Relaxed structures from a DFT study of a Ge vacancy near the interface of pseudomorphic Si0.75Ge0.25 on Si(001)

They can include metastable forms and reference structures, such as a clean host or a free molecule. Learned potentials proposed many of the starting structures, and made any amorphous part.

A periodic cell (Ge59Si420, charge +1, net moment 1 μB), relaxed in HSE06:
479
Lattice="12.174 12.174 0 -12.174 12.174 0 0 0 32.9198" pbc="T T T"
Si -0.61 1.855 0.69
Ge -1.831 5.475 0.713
Si 1.829 6.684 0.708
Si -6.705 7.926 0.704
Si 5.469 7.927 0.704
Ge -3.053 9.136 0.712
Ge 9.12 9.135 0.712
Ge 0.631 10.308 0.688
Si -7.903 11.564 0.715
Si 4.27 11.566 0.714
Si -4.257 12.773 0.687
Si 7.914 12.774 0.684
Si -0.609 14.029 0.693
Si -9.136 15.205 0.709
Si 3.037 15.205 0.711
Si -5.494 16.461 0.687
Si 6.678 16.462 0.689
Ge -1.83 17.648 0.713
Si 1.83 18.857 0.707
Ge 0.631 22.48 0.69
Ge 0.015 0.026 2.086
Si -1.205 3.633 2.104
Si 2.406 4.849 2.058
Si -6.068 6.111 2.054
Si 6.108 6.11 2.051
Si -2.422 7.311 2.12
Si 1.231 8.479 2.109
Si -7.315 9.738 2.087
Si 4.857 9.74 2.085
Si -3.701 10.979 2.088
Si 8.471 10.981 2.085
Ge 0.016 12.199 2.088
Si -8.512 13.389 2.079
Si 3.66 13.389 2.081
Ge -4.86 14.619 2.083
Ge 7.308 14.618 2.083
Si -1.202 15.807 2.107
Si 2.406 17.024 2.06
Si -2.42 19.484 2.119
Si 1.235 20.65 2.109
Ge 4.251 5.497 3.435
Si -4.263 6.712 3.437
Ge 4.248 17.672 3.44
Si -4.26 18.884 3.434
Si -3.01 3.03 3.477
Si 0.603 4.276 3.459
Si -0.593 7.895 3.478
Si -9.13 9.134 3.469
Si 3.041 9.137 3.465
Si -5.502 10.352 3.462
Si 6.67 10.356 3.459
Ge -1.864 11.567 3.5
Ge 10.306 11.569 3.496
Si -10.306 12.784 3.467
Si 1.867 12.784 3.471
Si -6.701 13.969 3.46
Si 5.468 13.969 3.465
Si -3.005 15.205 3.481
Si 0.605 16.45 3.463
Si -0.589 20.066 3.477
Si 3.612 7.32 4.838
Si -4.877 8.516 4.793
Si 7.298 8.518 4.783
Si -1.199 9.707 4.836
Si -9.701 10.974 4.823
Si 2.469 10.973 4.827
Si -6.08 12.176 4.838
Si 6.086 12.174 4.843
Si 3.615 19.493 4.85
Si -1.197 21.883 4.826
Ge 1.212 2.435 4.869
Ge -3.642 4.88 4.854
Si 0.005 6.078 4.856
Si -2.447 13.418 4.897
Si 9.719 13.419 4.894
Ge 1.212 14.609 4.873
Ge -7.299 15.801 4.875
Ge 4.867 15.801 4.88
Ge -3.633 17.057 4.857
Si 0.009 18.253 4.861
Si 1.825 6.682 6.222
Ge -6.686 7.881 6.217
Ge 5.484 7.887 6.199
Ge -3.039 9.077 6.213
Ge 0.624 10.366 6.231
Si -7.906 11.615 6.199
Si 4.26 11.613 6.21
Si -4.28 12.812 6.222
Si 7.886 12.817 6.223
Si 1.825 18.858 6.233
Ge -3.036 21.251 6.199
Ge 0.623 22.543 6.221
Si -0.641 1.827 6.269
Si 3.036 3.049 6.282
Si -1.79 5.466 6.253
Si -0.636 14.001 6.279
Si 3.03 15.223 6.294
Si -5.46 16.427 6.264
Si 6.706 16.43 6.265
Si -1.782 17.644 6.262
Si 0 0.029 7.639
Si -1.216 3.652 7.636
Si 2.435 4.879 7.618
Si -2.45 7.242 7.629
Si 1.212 8.491 7.589
Ge -7.286 9.789 7.607
Ge 4.879 9.778 7.609
Ge -3.635 10.977 7.625
Ge 8.537 10.972 7.607
Si -8.51 13.398 7.614
Si 3.655 13.397 7.628
Si -4.856 14.612 7.614
Si 7.297 14.616 7.617
Si -1.207 15.828 7.647
Si 2.433 17.053 7.633
Si -6.083 18.233 7.618
Si 6.091 18.222 7.643
Si -2.443 19.431 7.628
Si 1.211 20.678 7.588
Si 0.003 12.201 7.652
Si 0.619 4.264 8.991
Si 4.273 5.45 8.975
Si -4.256 6.64 9.002
Ge -0.615 7.908 9.012
Ge 3.004 9.126 9.02
Si -5.463 10.357 9.022
Si 6.713 10.355 9.004
Si -1.793 11.571 9.033
Si 10.374 11.573 9.016
Si -10.337 12.808 8.978
Si 1.835 12.8 9.003
Si -6.681 14.023 8.967
Si 5.475 14.032 8.985
Si -3.04 15.202 8.999
Si 9.118 15.21 8.988
Si 0.62 16.446 9.014
Si 4.266 17.62 8.999
Si -4.263 18.824 8.976
Ge -0.611 20.108 9.022
Ge 3.009 21.322 9.007
Si 1.26 2.454 10.344
Si 9.706 13.383 10.339
Si -7.273 15.826 10.345
Si -3.669 4.827 10.383
Si 0.037 6.061 10.39
Ge 3.659 7.239 10.432
Ge -4.854 8.501 10.396
Ge 7.321 8.505 10.379
Si -1.216 9.754 10.421
Si -9.801 11 10.374
Si 2.375 10.975 10.386
Ge -6.062 12.212 10.395
Ge 6.114 12.201 10.379
Si -2.436 13.383 10.372
Si 1.259 14.628 10.369
Si 4.87 15.821 10.391
Si -3.677 17.019 10.352
Si 0.034 18.262 10.396
Ge 3.661 19.448 10.417
Si -1.216 21.964 10.435
Ge -0.607 1.791 11.694
Si -9.089 15.24 11.701
Si -5.474 16.429 11.746
Ge -1.848 17.685 11.74
Ge -1.813 5.479 11.771
Si 1.803 6.625 11.825
Si -6.681 7.883 11.811
Si 5.505 7.872 11.8
Si -3.021 9.143 11.795
Si 9.139 9.169 11.788
Si 0.61 10.317 11.784
Ge -7.975 11.594 11.781
Ge 4.22 11.58 11.769
Si -4.212 12.793 11.794
Si 7.948 12.807 11.788
Ge -0.578 13.96 11.755
Si 3.047 15.24 11.77
Si 6.688 16.436 11.766
Si 1.812 18.87 11.809
Si 0.621 22.561 11.796
Si 1.248 8.487 13.137
Si -8.592 13.47 13.143
Si -4.84 14.626 13.12
Si 7.329 14.632 13.13
Si -2.474 19.516 13.144
Si 1.237 20.735 13.136
Si 0.011 0.037 13.179
Ge -1.157 3.597 13.215
Si 2.453 4.781 13.168
Si -2.46 7.308 13.158
Ge -7.307 9.733 13.197
Ge 4.885 9.713 13.188
Si -3.635 10.957 13.16
Si 8.533 10.983 13.157
Si 0.019 12.115 13.17
Si 3.613 13.422 13.154
Ge -1.213 15.83 13.179
Si 2.447 17.056 13.157
Si -6.067 18.231 13.153
Si 6.092 18.246 13.169
Si -3.067 3.07 14.543
Si 4.264 5.481 14.507
Si -4.266 6.697 14.536
Ge -0.567 7.792 14.53
Si -1.798 11.493 14.523
Si 10.361 11.576 14.518
Si 1.833 12.743 14.523
Si -10.466 13.17 14.541
Ge -6.694 13.995 14.505
Ge 5.476 14.03 14.532
Si -3.072 15.223 14.54
Si 0.649 16.436 14.528
Si 4.244 17.711 14.535
Si -4.265 18.873 14.529
Ge -0.621 20.135 14.515
Si 0.834 3.784 14.59
Si 3.024 9.097 14.556
Si -9.204 9.254 14.567
Si -5.44 10.358 14.555
Si 6.737 10.37 14.555
Si -3.658 4.881 15.911
Ge 0.104 5.802 15.914
Si 3.665 7.284 15.904
Si -4.861 8.522 15.905
Si 7.317 8.526 15.902
Si -1.197 9.68 15.924
Si 2.44 10.937 15.902
Si -9.829 11.191 15.882
Si -6.091 12.157 15.92
Si 6.098 12.172 15.925
Ge -2.442 13.355 15.906
Ge 9.759 13.413 15.92
Ge 1.232 14.591 15.919
Si -7.321 15.848 15.88
Si 4.86 15.894 15.922
Si -3.673 17.045 15.9
Ge 0.009 18.252 15.928
Si 3.622 19.56 15.903
Si -1.231 21.965 15.924
Si -7.942 11.575 17.248
Si -0.575 1.85 17.345
Si -1.83 5.429 17.289
Si 1.863 6.678 17.287
Si -6.702 7.933 17.26
Si 5.485 7.921 17.26
Si -3.037 9.113 17.276
Si 9.129 9.138 17.277
Si 0.613 10.344 17.272
Si 4.261 11.561 17.271
Si -4.292 12.758 17.299
Si 7.898 12.782 17.316
Si -0.616 13.994 17.313
Si 3.075 15.237 17.3
Si -5.492 16.439 17.291
Si 6.694 16.457 17.278
Si -1.862 17.636 17.296
Si 1.854 18.895 17.306
Si 0.601 22.576 17.268
Si -9.009 15.276 17.396
Si -6.095 6.106 18.634
Si 6.082 6.099 18.635
Si -2.42 7.289 18.629
Si 1.215 8.514 18.63
Si -7.326 9.749 18.623
Si 4.868 9.737 18.634
Si -3.657 10.938 18.645
Si -0.001 12.162 18.648
Si -8.546 13.361 18.65
Si 3.661 13.391 18.639
Si -4.88 14.605 18.637
Si 7.293 14.624 18.646
Si -2.44 19.483 18.637
Si 1.22 20.732 18.627
Si -0.005 0.01 18.668
Si -1.231 3.647 18.683
Si 2.406 4.888 18.685
Si 8.514 10.951 18.654
Si -1.231 15.823 18.655
Si 2.441 17.055 18.654
Si 0.588 4.263 20.042
Si 4.284 5.473 20.021
Si -4.259 6.697 19.991
Si -0.607 7.908 19.998
Si -9.136 9.141 20.003
Si 3.041 9.126 19.993
Si -5.494 10.345 19.992
Si 6.686 10.344 20.009
Si -1.832 11.557 20.003
Si 10.331 11.569 20.019
Si -10.362 12.782 20.033
Si 1.828 12.783 19.998
Si -6.698 14.017 20.009
Si 5.476 14.001 20.011
Si -3.055 15.214 20.011
Si 9.109 15.207 20.029
Si 0.605 16.443 20.002
Si 4.266 17.66 20.01
Si -4.263 18.875 20.004
Si -0.607 20.1 19.989
Si 1.212 2.437 21.387
Si -3.664 4.877 21.369
Si -0.007 6.099 21.383
Si 3.64 7.308 21.366
Si -4.876 8.521 21.356
Si 7.296 8.521 21.369
Si -1.221 9.733 21.362
Si -9.739 10.954 21.38
Si 2.433 10.954 21.358
Si -6.099 12.168 21.358
Si 6.084 12.173 21.368
Si -2.442 13.384 21.363
Si 9.726 13.387 21.383
Si 1.213 14.61 21.357
Si -7.308 15.824 21.382
Si 4.867 15.829 21.368
Si -3.66 17.045 21.363
Si -0.001 18.272 21.356
Si 3.648 19.486 21.364
Si -1.222 21.912 21.367
Si -0.619 1.825 22.739
Si 3.038 3.046 22.742
Si -1.838 5.482 22.732
Si 1.822 6.7 22.736
Si -6.698 7.913 22.723
Si 5.474 7.909 22.727
Si -3.051 9.13 22.72
Si 9.125 9.129 22.729
Si 0.605 10.348 22.72
Si -7.915 11.567 22.734
Si 4.255 11.564 22.723
Si -4.269 12.783 22.721
Si 7.903 12.776 22.739
Si -0.613 14.001 22.72
Si 3.037 15.22 22.722
Si -5.475 16.436 22.735
Si 6.689 16.435 22.732
Si -1.827 17.657 22.718
Si 1.822 18.874 22.724
Si 0.601 22.521 22.731
Si -1.225 3.656 24.093
Si 2.43 4.875 24.096
Si 6.081 6.087 24.091
Si -2.444 7.308 24.088
Si 1.213 8.529 24.09
Si -7.303 9.737 24.087
Si 4.863 9.739 24.085
Si -3.659 10.955 24.083
Si 8.517 10.952 24.094
Si -0.005 12.175 24.081
Si 12.168 12.173 24.093
Si -8.524 13.391 24.094
Si 3.645 13.392 24.082
Si -4.872 14.605 24.088
Si 7.299 14.608 24.091
Si -1.22 15.829 24.079
Si 2.429 17.046 24.082
Si 6.081 18.262 24.088
Si -2.439 19.476 24.086
Si 1.213 20.696 24.089
Si -4.266 6.695 25.449
Si -0.616 7.916 25.447
Si -9.133 9.132 25.445
Si 3.04 9.135 25.448
Si -5.481 10.346 25.449
Si 6.689 10.343 25.449
Si -1.831 11.568 25.443
Si 1.82 12.786 25.444
Si 5.471 13.998 25.445
Si -3.044 15.217 25.445
Si 0.604 16.438 25.444
Si 4.254 17.652 25.445
Si -4.263 18.868 25.448
Si -0.614 20.086 25.449
Si 0.602 4.264 25.452
Si 4.257 5.479 25.453
Si 10.343 11.565 25.455
Si -10.353 12.785 25.451
Si -6.697 13.999 25.451
Si 9.124 15.216 25.452
Si 1.214 2.438 26.811
Si -3.659 4.867 26.81
Si -0.006 6.091 26.811
Si 3.648 7.308 26.806
Si -4.871 8.521 26.809
Si 7.303 8.519 26.808
Si -1.222 9.742 26.807
Si -9.74 10.958 26.807
Si 2.432 10.962 26.806
Si -6.09 12.172 26.809
Si 6.08 12.172 26.806
Si -2.436 13.393 26.809
Si 9.735 13.392 26.814
Si 1.214 14.612 26.805
Si -7.307 15.825 26.809
Si 4.864 15.825 26.804
Si -3.657 17.039 26.808
Si -0.005 18.261 26.809
Si 3.648 19.479 26.803
Si -1.22 21.912 26.811
Si -0.61 1.83 28.173
Si 3.043 3.046 28.17
Si -1.833 5.475 28.169
Si 1.824 6.7 28.167
Si -6.699 7.91 28.163
Si 5.476 7.91 28.164
Si -3.046 9.133 28.169
Si 9.127 9.132 28.17
Si 0.607 10.351 28.164
Si -7.917 11.566 28.171
Si 4.255 11.568 28.17
Si -4.265 12.783 28.168
Si 7.905 12.781 28.168
Si -0.609 14.004 28.169
Si 3.041 15.22 28.166
Si -5.483 16.431 28.171
Si 6.687 16.431 28.169
Si -1.832 17.647 28.168
Si 1.824 18.872 28.166
Si 0.609 22.522 28.167
Si -1.22 3.654 29.537
Si 2.435 4.874 29.526
Si 6.077 6.083 29.527
Si -2.443 7.301 29.524
Si 1.219 8.527 29.526
Si -7.303 9.735 29.521
Si 4.87 9.736 29.52
Si -3.654 10.96 29.53
Si 8.518 10.96 29.531
Si -12.17 12.175 29.527
Si 0.004 12.177 29.526
Si -8.523 13.395 29.532
Si 3.65 13.397 29.531
Si -4.876 14.605 29.532
Si 7.295 14.605 29.531
Si -1.22 15.827 29.536
Si 2.435 17.047 29.525
Si 6.076 18.257 29.526
Si -2.443 19.474 29.524
Si 1.22 20.698 29.527
Si 0.615 4.265 30.89
Si 4.254 5.48 30.897
Si -4.274 6.696 30.881
Si -0.612 7.908 30.875
Si -9.121 9.125 30.887
Si 3.053 9.126 30.886
Si -5.484 10.35 30.887
Si 6.689 10.35 30.886
Si -1.823 11.574 30.883
Si 10.351 11.573 30.884
Si -10.347 12.783 30.893
Si 1.827 12.784 30.892
Si -6.701 14 30.901
Si 5.472 14.002 30.9
Si -3.05 15.212 30.891
Si 9.122 15.213 30.89
Si 0.615 16.438 30.889
Si 4.254 17.654 30.896
Si -4.273 18.87 30.882
Si -0.612 20.081 30.875
Si -3.682 4.866 32.236
Si 0.019 6.099 32.243
Si -4.901 8.515 32.239
Si 7.273 8.515 32.239
Si -1.221 9.736 32.217
Si -9.698 10.96 32.238
Si 2.475 10.961 32.237
Si -3.68 17.04 32.235
Si 0.019 18.271 32.242
Si -1.221 21.909 32.217
Si 1.22 2.438 32.252
Si 3.648 7.305 32.265
Si -6.087 12.171 32.258
Si 6.085 12.172 32.256
Si -2.43 13.392 32.258
Si 9.742 13.393 32.257
Si 1.22 14.612 32.253
Si -7.318 15.827 32.262
Si 4.854 15.828 32.263
Si 3.649 19.478 32.265

A periodic cell (Ge59Si420), relaxed in HSE06:
479
Lattice="12.174 12.174 0 -12.174 12.174 0 0 0 32.9198" pbc="T T T"
Si -0.611 1.855 0.69
Ge -1.831 5.475 0.713
Si 1.83 6.684 0.708
Si -6.706 7.926 0.704
Si 5.469 7.927 0.704
Ge -3.053 9.136 0.712
Ge 9.12 9.135 0.712
Ge 0.632 10.308 0.688
Si -7.904 11.565 0.714
Si 4.269 11.567 0.714
Si -4.258 12.772 0.686
Si 7.914 12.775 0.684
Si -0.609 14.028 0.692
Si -9.136 15.205 0.709
Si 3.036 15.206 0.711
Si -5.494 16.461 0.686
Si 6.677 16.463 0.689
Ge -1.83 17.647 0.713
Si 1.828 18.856 0.706
Ge 0.629 22.48 0.69
Si 6.107 6.109 2.05
Ge 0.013 0.025 2.086
Si -1.206 3.632 2.105
Si 2.406 4.849 2.058
Si -6.07 6.111 2.054
Si -2.423 7.311 2.12
Si 1.231 8.479 2.108
Si -7.317 9.738 2.086
Si 4.856 9.74 2.085
Si -3.702 10.979 2.088
Si 8.469 10.981 2.084
Ge 0.016 12.199 2.088
Si -8.513 13.389 2.079
Si 3.658 13.39 2.08
Ge -4.861 14.618 2.082
Ge 7.307 14.618 2.082
Si -1.203 15.806 2.106
Si 2.403 17.024 2.06
Si -2.421 19.482 2.119
Si 1.231 20.649 2.108
Ge 4.25 5.498 3.436
Si -4.264 6.712 3.435
Ge 4.245 17.672 3.438
Si -4.262 18.882 3.433
Si -3.013 3.029 3.477
Si 0.602 4.276 3.459
Si -0.593 7.896 3.477
Si -9.133 9.133 3.467
Si 3.04 9.139 3.467
Si -5.503 10.352 3.46
Si 6.668 10.356 3.458
Ge -1.865 11.567 3.499
Ge 10.303 11.567 3.497
Si -10.308 12.783 3.467
Si 1.866 12.785 3.472
Si -6.702 13.97 3.461
Si 5.466 13.97 3.464
Si -3.007 15.203 3.48
Si 0.602 16.448 3.464
Si -0.591 20.064 3.478
Si 3.612 7.322 4.838
Si -4.879 8.516 4.79
Si 7.295 8.516 4.78
Si -1.2 9.708 4.835
Si -9.704 10.972 4.822
Si 2.467 10.976 4.83
Si -6.081 12.176 4.837
Si 6.082 12.174 4.842
Si 3.611 19.492 4.847
Si -1.201 21.879 4.826
Ge 1.209 2.434 4.868
Ge -3.646 4.88 4.853
Si 0.003 6.079 4.855
Si -2.447 13.418 4.897
Si 9.714 13.417 4.894
Ge 1.209 14.608 4.878
Ge -7.3 15.802 4.876
Ge 4.861 15.801 4.879
Ge -3.636 17.055 4.856
Si 0.006 18.249 4.863
Si -1.794 5.467 6.25
Si 1.822 6.685 6.221
Ge -6.69 7.88 6.212
Ge 5.483 7.89 6.2
Ge -3.042 9.079 6.209
Ge 0.62 10.371 6.232
Si -7.907 11.613 6.197
Si 4.259 11.615 6.213
Si -4.28 12.812 6.221
Si 7.88 12.812 6.225
Si 1.823 18.852 6.233
Ge -3.041 21.244 6.198
Ge 0.621 22.538 6.219
Si -0.645 1.825 6.268
Si 3.034 3.05 6.281
Si -0.639 14.001 6.284
Si 3.028 15.222 6.298
Si -5.461 16.429 6.266
Si 6.7 16.429 6.263
Si -1.787 17.639 6.264
Si -0.006 0.024 7.635
Si -1.222 3.652 7.631
Si 2.433 4.882 7.614
Si -2.457 7.245 7.625
Si 1.21 8.497 7.586
Ge -7.286 9.786 7.604
Ge 4.878 9.78 7.612
Ge -3.636 10.977 7.625
Ge 8.528 10.962 7.607
Si -8.512 13.397 7.61
Si 3.651 13.397 7.634
Si -4.856 14.611 7.614
Si 7.288 14.615 7.614
Si 2.432 17.05 7.639
Si -6.083 18.237 7.62
Si 6.083 18.223 7.638
Si -2.45 19.424 7.63
Si 1.207 20.67 7.586
Si -0.003 12.204 7.66
Si -1.212 15.826 7.654
Si 0.614 4.267 8.982
Si 4.271 5.455 8.971
Si -4.267 6.644 8.992
Ge -0.622 7.918 9.002
Ge 3.002 9.13 9.019
Si 6.708 10.348 9.015
Si -5.464 10.356 9.019
Si -1.802 11.576 9.042
Si 10.366 11.563 9.008
Si -10.34 12.803 8.97
Si 1.83 12.801 9.01
Si -6.682 14.021 8.962
Si 5.474 14.029 8.992
Si -3.047 15.203 9.008
Si 9.109 15.21 8.978
Si 0.617 16.443 9.021
Si 4.267 17.615 9.006
Si -4.268 18.826 8.988
Ge -0.618 20.099 9.018
Ge 3.009 21.313 8.998
Si 1.254 2.453 10.329
Si 9.695 13.376 10.319
Si -7.274 15.827 10.334
Si -3.681 4.833 10.368
Si 0.03 6.073 10.371
Ge 3.659 7.247 10.428
Ge -4.857 8.501 10.397
Ge 7.315 8.501 10.404
Si -1.221 9.758 10.424
Si -9.801 10.988 10.357
Si 2.373 10.976 10.391
Ge -6.065 12.208 10.391
Ge 6.114 12.199 10.388
Si -2.451 13.387 10.388
Si 1.254 14.627 10.38
Si 4.875 15.817 10.403
Si -3.687 17.018 10.364
Si 0.029 18.259 10.402
Ge 3.66 19.444 10.42
Si -1.224 21.951 10.426
Ge -0.624 1.786 11.662
Ge -1.828 5.496 11.738
Si -9.09 15.239 11.678
Ge -1.855 17.686 11.748
Si 1.797 6.635 11.805
Si -6.682 7.882 11.815
Si 5.494 7.857 11.823
Si -3.027 9.147 11.8
Si 9.141 9.173 11.806
Si 0.607 10.318 11.788
Ge -7.979 11.586 11.765
Ge 4.219 11.575 11.777
Si -4.234 12.8 11.813
Si 7.953 12.806 11.791
Ge -0.587 13.962 11.766
Si 3.048 15.237 11.779
Si -5.488 16.426 11.757
Si 6.7 16.431 11.778
Si 1.809 18.868 11.813
Si 0.616 22.545 11.771
Si 0.017 0.023 13.13
Si 2.441 4.79 13.128
Si 1.249 8.487 13.137
Si -8.6 13.457 13.11
Si -4.885 14.627 13.149
Si 7.357 14.629 13.15
Si 1.231 20.734 13.135
Ge -1.17 3.617 13.152
Si -2.458 7.31 13.155
Ge -7.313 9.734 13.196
Ge 4.888 9.712 13.202
Si -3.645 10.959 13.167
Si 8.553 11 13.178
Si 0.017 12.116 13.177
Si 3.622 13.419 13.163
Ge -1.233 15.83 13.193
Si 2.442 17.054 13.163
Si -6.102 18.206 13.184
Si 6.095 18.245 13.174
Si -2.487 19.511 13.159
Si 0.816 3.746 14.487
Si 4.217 5.428 14.538
Si -4.259 6.696 14.54
Ge -0.559 7.772 14.531
Si -1.801 11.489 14.528
Si 10.399 11.606 14.527
Si 1.838 12.741 14.528
Si -10.504 13.216 14.467
Ge -6.763 14.012 14.536
Ge 5.493 14.032 14.536
Si 0.638 16.436 14.533
Si 4.242 17.716 14.538
Si -4.287 18.859 14.539
Ge -0.628 20.138 14.521
Si -3.017 3.069 14.551
Si 3.026 9.088 14.565
Si -9.216 9.275 14.568
Si -5.452 10.365 14.563
Si 6.75 10.374 14.561
Si -3.102 15.222 14.55
Si -3.633 4.881 15.912
Ge 0.126 5.758 15.89
Si 3.648 7.263 15.911
Si -4.861 8.524 15.906
Si 7.314 8.523 15.908
Si -1.184 9.672 15.92
Si 2.47 10.941 15.907
Si -9.844 11.234 15.861
Si -6.121 12.162 15.925
Si 6.181 12.198 15.933
Ge -2.456 13.352 15.911
Ge 1.23 14.59 15.922
Si 4.87 15.898 15.923
Si -3.763 17.017 15.921
Ge -0.022 18.246 15.935
Si 3.61 19.57 15.899
Si -1.22 21.979 15.927
Ge 10.008 13.497 15.959
Si -7.59 15.76 15.966
Si -1.801 5.418 17.291
Si 1.858 6.635 17.304
Si -6.709 7.938 17.259
Si 5.477 7.908 17.26
Si -3.03 9.113 17.275
Si 9.135 9.143 17.273
Si 0.631 10.34 17.272
Si -7.974 11.603 17.264
Si 4.313 11.574 17.266
Si -4.313 12.761 17.301
Si 8.038 12.828 17.297
Si -0.622 13.993 17.312
Si 3.081 15.239 17.297
Si -5.644 16.391 17.271
Si 6.712 16.459 17.274
Si -1.913 17.621 17.29
Si 1.839 18.897 17.302
Si 0.612 22.601 17.271
Si -0.145 1.992 17.372
Si 2.615 2.915 17.36
Si -6.088 6.108 18.628
Si 6.061 6.08 18.636
Si -2.406 7.284 18.624
Si 1.22 8.497 18.623
Si 4.878 9.736 18.629
Si -7.336 9.761 18.617
Si -3.66 10.939 18.64
Si 8.54 10.968 18.647
Si 0.002 12.159 18.644
Si 3.677 13.392 18.634
Si -4.911 14.608 18.638
Si 7.329 14.627 18.638
Si 2.442 17.058 18.65
Si -2.446 19.482 18.635
Si 1.222 20.743 18.623
Si -1.167 3.651 18.701
Si 2.406 4.838 18.708
Si -12.129 12.216 18.688
Si -8.576 13.392 18.675
Si -1.243 15.823 18.653
Si -3.026 3.031 20.017
Si 4.261 5.462 20.023
Si -4.25 6.698 19.984
Si -0.602 7.914 20.003
Si -9.133 9.138 20.008
Si 3.046 9.122 19.986
Si -5.499 10.348 19.988
Si 6.701 10.351 19.995
Si -1.834 11.561 19.999
Si 10.357 11.59 20.008
Si 1.837 12.783 19.989
Si -6.724 14.011 20.01
Si 5.5 14 19.997
Si -3.074 15.216 20
Si 0.601 16.444 19.994
Si 4.272 17.658 20.004
Si -4.274 18.868 19.992
Si -0.607 20.103 19.98
Si 0.597 4.306 20.097
Si -10.332 12.751 20.089
Si -4.873 8.522 21.349
Si 1.217 14.612 21.348
Si 1.217 2.438 21.4
Si -3.643 4.875 21.357
Si -0.009 6.127 21.421
Si 3.645 7.303 21.363
Si 7.301 8.522 21.357
Si -1.221 9.74 21.36
Si -9.726 10.929 21.419
Si 2.436 10.952 21.35
Si -6.101 12.173 21.357
Si 6.093 12.173 21.361
Si -2.448 13.39 21.356
Si 9.737 13.39 21.387
Si -7.304 15.825 21.389
Si 4.88 15.826 21.357
Si -3.66 17.048 21.36
Si 0.002 18.276 21.35
Si 3.654 19.481 21.362
Si -1.21 21.922 21.355
Si -0.612 1.827 22.748
Si -1.84 5.491 22.747
Si -6.692 7.911 22.721
Si 5.476 7.914 22.72
Si -3.051 9.134 22.719
Si 9.132 9.133 22.715
Si 0.608 10.352 22.718
Si 4.26 11.564 22.715
Si -4.271 12.782 22.719
Si 7.909 12.777 22.735
Si -0.613 14.004 22.71
Si 3.045 15.219 22.711
Si -5.474 16.437 22.736
Si 6.704 16.433 22.72
Si -1.826 17.659 22.711
Si 1.826 18.872 22.72
Si 0.602 22.51 22.745
Si 3.044 3.048 22.75
Si 1.832 6.716 22.751
Si -7.9 11.559 22.75
Si -1.223 3.659 24.098
Si 2.434 4.879 24.1
Si -6.084 6.085 24.081
Si 6.086 6.092 24.087
Si -2.449 7.316 24.096
Si 1.218 8.541 24.099
Si -7.292 9.731 24.096
Si 4.868 9.741 24.081
Si -3.657 10.959 24.083
Si 8.522 10.951 24.089
Si -0.003 12.18 24.076
Si 12.171 12.17 24.099
Si -8.519 13.391 24.099
Si 3.649 13.392 24.074
Si -4.868 14.606 24.087
Si 7.304 14.608 24.087
Si -1.217 15.831 24.073
Si 2.435 17.043 24.076
Si -2.434 19.481 24.078
Si 1.214 20.686 24.097
Si -0.614 7.921 25.449
Si -9.129 9.129 25.447
Si 6.693 10.345 25.445
Si -1.827 11.57 25.441
Si 1.823 12.788 25.438
Si 5.474 14 25.44
Si -3.04 15.217 25.442
Si 0.608 16.437 25.439
Si 4.26 17.651 25.439
Si -4.258 18.872 25.443
Si 0.606 4.268 25.455
Si 4.263 5.484 25.453
Si -4.268 6.697 25.454
Si 3.046 9.143 25.451
Si -5.473 10.345 25.455
Si 10.344 11.563 25.455
Si -10.348 12.783 25.454
Si -6.692 14.001 25.453
Si 9.126 15.216 25.454
Si -0.614 20.081 25.451
Si 1.217 2.439 26.812
Si -3.658 4.868 26.811
Si -0.005 6.094 26.812
Si 3.651 7.311 26.806
Si -4.869 8.521 26.816
Si 7.306 8.521 26.806
Si -1.22 9.746 26.808
Si -9.737 10.956 26.809
Si 2.436 10.968 26.806
Si -6.087 12.173 26.811
Si 6.084 12.174 26.803
Si -2.433 13.394 26.807
Si 9.737 13.391 26.815
Si 1.217 14.613 26.802
Si -7.303 15.828 26.809
Si 4.867 15.825 26.801
Si -3.654 17.041 26.803
Si -0.003 18.256 26.808
Si 3.652 19.476 26.802
Si -1.218 21.91 26.811
Si -0.608 1.83 28.173
Si 3.046 3.047 28.169
Si -1.831 5.476 28.17
Si 1.826 6.702 28.167
Si -6.699 7.91 28.165
Si 5.479 7.912 28.163
Si -3.042 9.134 28.173
Si 9.129 9.132 28.17
Si 0.611 10.353 28.164
Si -7.914 11.566 28.171
Si 4.259 11.572 28.169
Si -4.262 12.784 28.168
Si 7.906 12.782 28.168
Si -0.606 14.004 28.168
Si 3.044 15.221 28.164
Si -5.479 16.433 28.169
Si 6.688 16.432 28.168
Si -1.83 17.645 28.167
Si 1.826 18.871 28.164
Si 0.611 22.521 28.167
Si -1.219 3.655 29.537
Si 2.436 4.875 29.526
Si 6.079 6.084 29.526
Si -2.44 7.302 29.526
Si 1.221 8.529 29.526
Si -7.303 9.735 29.523
Si 4.873 9.738 29.519
Si -3.652 10.961 29.532
Si 8.519 10.96 29.53
Si -12.169 12.175 29.526
Si 0.006 12.178 29.525
Si -8.522 13.395 29.532
Si 3.652 13.399 29.53
Si -4.874 14.606 29.531
Si 7.296 14.606 29.531
Si -1.219 15.825 29.535
Si 2.436 17.047 29.524
Si 6.076 18.257 29.527
Si -2.442 19.473 29.523
Si 1.221 20.697 29.526
Si 0.616 4.266 30.89
Si 4.256 5.481 30.896
Si -4.273 6.696 30.881
Si -0.609 7.909 30.876
Si -9.121 9.125 30.888
Si 3.055 9.127 30.886
Si -5.483 10.35 30.887
Si 6.69 10.351 30.887
Si -1.821 11.575 30.884
Si 10.351 11.574 30.883
Si -10.346 12.783 30.892
Si 1.829 12.785 30.891
Si -6.699 14.001 30.899
Si 5.472 14.003 30.901
Si -3.049 15.212 30.891
Si 9.123 15.214 30.89
Si 0.616 16.438 30.888
Si 4.254 17.654 30.897
Si -4.272 18.87 30.881
Si -0.611 20.081 30.874
Si -3.681 4.867 32.236
Si 0.02 6.098 32.244
Si -4.901 8.515 32.239
Si 7.274 8.515 32.239
Si -1.22 9.736 32.217
Si -9.7 10.96 32.238
Si 2.476 10.962 32.236
Si -3.679 17.039 32.234
Si 0.019 18.271 32.242
Si -1.221 21.909 32.216
Si 1.22 2.438 32.252
Si 3.65 7.305 32.264
Si -6.087 12.171 32.257
Si 6.085 12.172 32.256
Si -2.43 13.392 32.258
Si 9.742 13.393 32.256
Si 1.22 14.612 32.252
Si -7.318 15.827 32.261
Si 4.854 15.829 32.263
Si 3.648 19.478 32.265
